Relaxed surfaces of NaSbTi2O6 (R3)

Miller indices refer to the conventional cell with roughly a = 5.5 Å, c = 13.7 Å. A slab's termination, or an adsorbate's site, needn't be the most stable one. Unless it was free, the lattice is the bulk crystal's, which may come from another functional.

A (01-12) slab (6 Na, 36 O, 6 Sb and 12 Ti atoms), relaxed in r2SCAN with the first 24 atoms held:
60
Lattice="7.8004 0 0 0.1319 7.7993 0 0 0 26.5173" pbc="T T F"
Na 2.338 2.298 11.115
Na 6.304 6.198 11.115
Sb 6.438 2.496 11.309
Sb 2.604 6.395 11.309
O 2.105 0.255 12.515
O 6.071 4.154 12.515
O 4.29 2.122 12.648
O 0.456 6.021 12.648
Ti 0.228 0.224 12.91
O 7.665 2.107 12.948
Ti 4.194 4.123 12.91
O 3.831 6.007 12.948
Ti 4.243 0.337 13.022
O 2.194 3.864 13.045
Ti 0.409 4.237 13.022
O 6.16 7.764 13.045
O 3.9 0.39 14.812
O 4.256 3.759 14.793
O 7.867 4.29 14.812
O 0.422 7.659 14.793
Na 6.304 2.363 15.014
Na 2.469 6.263 15.014
Sb 2.604 2.56 15.208
Sb 6.57 6.46 15.208
Sb 6.112 5.978 7.574
O 5.859 0.03 8.455
O 4.263 5.911 8.454
O 0.167 2.067 8.582
O 6.161 4.194 8.618
O 7.887 6.104 8.614
O 2.15 4.066 8.71
O 2.144 0.122 8.993
Ti 0.326 3.83 8.959
Ti 0.301 0.213 9.054
Ti 4.059 0.326 9.081
O 4.098 2.123 9.064
Ti 3.964 4.074 9.069
O 7.765 0.319 10.791
O 0.267 3.694 10.794
O 3.962 4.288 10.826
O 4.28 7.591 10.849
O 2.283 4.222 16.319
O 6.103 0.395 16.439
O 4.6 6.089 16.388
O 0.668 2.165 16.821
O 7.69 6.099 16.803
Ti 4.291 0.257 16.903
O 3.759 2.098 16.879
Ti 4.411 4.342 16.875
O 6.136 3.884 17.029
Ti 0.346 4.147 17.013
Ti 0.328 0.335 17.169
O 2.34 7.385 17.187
O 0.8 4.48 18.642
O 3.781 4.766 18.581
Na 2.312 2.735 18.685
O 4.458 7.538 18.668
O 0.089 0.216 18.826
Na 6.561 6.176 18.883
Sb 2.742 6.435 18.935

A (01-12) slab (3 Na, 18 O, 3 Sb and 6 Ti atoms), relaxed in r2SCAN with the first 10 atoms held:
30
Lattice="5.4689 0 0 0 5.5622 0 0 0 24.7692" pbc="T T F"
O 5.191 0.181 11.328
O 3.038 2.797 11.309
Na 0 3.278 11.53
Sb 2.734 0.778 11.724
O 1.294 1.679 12.93
O 1.495 4.547 13.064
Ti 0 0.319 13.325
O 3.871 1.381 13.363
Ti 2.734 3.262 13.437
O 4.252 4.273 13.46
O 2.29 2.853 7.559
O 0.554 5.486 7.6
Na 2.819 0.527 7.695
Sb 0.365 3.492 7.717
O 4.416 1.78 9.116
O 3.962 4.518 9.128
Ti 2.875 3.104 9.326
Ti 0.083 0.365 9.413
O 1.08 3.905 9.573
O 1.702 1.189 9.835
Na 2.764 0.47 15.263
O 2.502 2.89 15.343
O 0.279 0.148 15.361
Sb 5.356 3.632 15.707
O 3.992 4.497 16.944
Ti 2.644 3.034 17.098
Ti 0.082 0.543 17.183
O 4.243 1.808 17.265
O 1.138 4.224 17.315
O 1.529 1.521 17.56

A (10-11) slab (3 Na, 18 O, 3 Sb and 6 Ti atoms), relaxed in r2SCAN with the first 12 atoms held:
30
Lattice="5.4689 0 0 -2.7344 4.8436 0 0 0 28.0114" pbc="T T F"
O 2.456 0.008 11.646
O 1.137 2.358 11.888
Ti 2.734 1.698 12.72
O 4.229 0.695 13.639
Na 0 3.552 13.751
O 3.038 3.088 14.007
O 1.517 0.852 14.094
Ti 0 0.233 14.895
Sb 2.734 2.225 15.878
O 1.294 3.73 15.868
O -0.278 1.552 16.124
O -1.598 3.902 16.365
O -0.008 0.475 6.86
Ti 0.011 0.137 8.442
O -1.479 3.743 9.19
O 1.14 4.437 9.326
Na 2.763 1.794 9.414
O 0.402 1.63 9.598
Ti -0.088 3.537 10.314
O 4.035 2.185 11.427
Sb 0.026 0.722 11.482
Ti 0.009 3.273 17.225
O 1.466 2.228 18.134
Na 0.021 0.326 18.154
O 0.225 4.648 18.505
O -1.126 2.369 18.578
Ti 2.793 2.181 19.398
O 2.367 3.843 20.133
Sb 0.39 4.015 20.407
O 2.922 1.05 20.856

A (02-21) slab (5 Na, 30 O, 5 Sb and 10 Ti atoms), relaxed in r2SCAN with the first 17 atoms held:
50
Lattice="5.4689 0 0 -2.7344 9.2932 0 0 0 26.3636" pbc="T T F"
Ti 2.734 4.488 11.355
O 1.294 2.839 11.559
O 0.304 7.417 11.953
Na 2.734 7.947 11.952
O 3.871 2.749 12.077
Ti 0 1.77 12.489
O 1.495 0.449 12.811
O 2.456 5.051 13.068
Sb 0 5.759 13.177
O 4.252 0.367 13.286
Ti 0 8.732 13.689
O -1.44 7.083 13.893
O 0.304 2.368 14.286
Na 2.734 2.898 14.285
O 1.137 6.994 14.411
Ti 2.734 6.014 14.823
O -1.239 4.693 15.145
O 2.652 3.974 7.345
O 4.163 1.141 7.946
Ti 2.769 2.29 8.085
Sb 2.774 5.788 8.152
O 1.274 1.383 8.521
O -0.788 5.759 8.66
Ti 5.284 0.132 9.111
O 1.175 8.056 9.308
Na 0.006 3.711 9.616
O 3.189 3.01 9.731
O -1.612 8.096 9.729
O 1.811 5.355 9.961
Ti -0.179 7.041 9.989
O 5.074 0.87 10.718
Sb 2.744 1.422 10.991
O -1.198 5.41 11.173
O 2.39 0.04 15.357
Sb 0.141 0.789 15.57
O 1.517 4.652 15.679
Ti -0.006 3.738 16.065
O 4.125 2.072 16.31
Na 0.046 7.311 16.512
O 3.086 6.624 16.683
O 1.176 2.071 16.776
Ti 2.828 1.138 17.468
O -0.517 4.485 17.756
O 1.415 8.907 17.806
Sb 3.027 4.914 18.022
Ti 2.883 7.923 18.103
O -1.22 9.008 18.083
O 3.08 2.106 18.837
Na -0.03 2.228 18.815
O 3.027 6.478 19.266

A (01-12) slab (12 Na, 72 O, 12 Sb and 24 Ti atoms), relaxed in r2SCAN with the first 48 atoms held:
120
Lattice="10.9378 0 0 0 11.1243 0 0 0 26.5173" pbc="T T F"
Na 0 2.284 11.115
Na 5.469 2.284 11.115
Na 0 7.846 11.115
Na 5.469 7.846 11.115
Sb 2.734 4.784 11.309
Sb 8.203 4.784 11.309
Sb 2.734 10.346 11.309
Sb 8.203 10.346 11.309
O 4.175 3.883 12.515
O 9.644 3.883 12.515
O 4.175 9.445 12.515
O 9.644 9.445 12.515
O 3.974 1.015 12.648
O 9.443 1.015 12.648
O 3.974 6.578 12.648
O 9.443 6.578 12.648
O 1.598 4.181 12.948
O 7.067 4.181 12.948
Ti 0 5.243 12.91
Ti 5.469 5.243 12.91
O 1.598 9.743 12.948
O 7.067 9.743 12.948
Ti 0 10.805 12.91
Ti 5.469 10.805 12.91
O 1.217 1.289 13.045
O 6.686 1.289 13.045
Ti 2.734 2.3 13.022
Ti 8.203 2.3 13.022
O 1.217 6.851 13.045
O 6.686 6.851 13.045
Ti 2.734 7.863 13.022
Ti 8.203 7.863 13.022
O 3.012 2.507 14.812
O 8.481 2.507 14.812
O 5.165 5.454 14.793
O 10.634 5.454 14.793
O 3.012 8.07 14.812
O 8.481 8.07 14.812
O 5.165 11.016 14.793
O 10.634 11.016 14.793
Na 2.734 4.973 15.014
Na 8.203 4.973 15.014
Na 2.734 10.535 15.014
Na 8.203 10.535 15.014
Sb 0 1.91 15.208
Sb 5.469 1.91 15.208
Sb 0 7.472 15.208
Sb 5.469 7.472 15.208
Sb 0.023 2.502 7.152
Sb 5.489 8.188 7.48
O 2.018 2.183 7.71
O 8.979 2.878 7.702
O 0.271 4.081 8.34
O 10.668 0.978 8.403
O 6.899 9.362 8.372
O 6.893 0.979 8.504
O 6.5 4.036 8.45
O 6.67 6.853 8.479
O 4.149 6.969 8.52
O 1.595 9.616 8.469
O 4.341 9.498 8.565
Ti 7.626 2.629 8.746
O 1.368 6.877 8.681
O 9.385 6.601 8.906
Ti 2.621 8.147 8.949
Ti 3.102 2.554 9.019
O 3.887 4.209 8.951
Ti 5.392 5.348 9.039
O 9.602 9.304 9.028
Ti 0.028 5.686 9.08
Ti 8.211 8.045 9.066
Ti 0.085 10.475 9.056
Ti 5.576 10.962 9.08
O 4.339 1.226 9.213
O 7.928 2.851 10.64
O 2.353 2.812 10.755
O 0.22 5.423 10.85
O 5.694 5.415 10.786
O 2.513 8.337 10.771
O 7.845 8.308 10.842
O 0.393 10.783 10.812
O 5.864 10.781 10.833
O 6.882 0.972 16.313
O 1.416 6.534 16.305
O 1.467 0.939 16.445
O 1.11 3.577 16.388
O 6.941 6.498 16.441
O 6.583 9.14 16.39
O 9.892 1.366 16.803
O 6.543 3.562 16.826
O 4.43 6.928 16.801
O 4.332 1.413 16.879
Ti 2.641 2.34 16.925
Ti 10.926 4.932 16.872
O 9.802 6.971 16.879
Ti 8.115 7.891 16.904
O 1.092 9.125 16.852
Ti 5.463 10.494 16.879
Ti 8.179 2.391 17.015
O 9.395 4.018 17.032
Ti 2.712 7.944 17.003
O 3.935 9.572 17.044
O 3.621 4.3 17.183
Ti 5.482 5.091 17.167
O 9.101 9.847 17.186
Ti 0.021 10.659 17.174
O 8.092 1.813 18.639
O 0.729 5.095 18.575
O 2.627 7.298 18.618
O 6.212 10.65 18.58
Na 5.783 2.001 18.691
O 2.258 2.686 18.667
Na 0.314 7.554 18.683
O 7.728 8.232 18.665
O 5.562 5.352 18.823
O 0.093 10.924 18.829
Na 10.774 2.135 18.871
Sb 2.666 4.736 18.926
Na 5.32 7.685 18.862
Sb 8.139 10.245 18.93
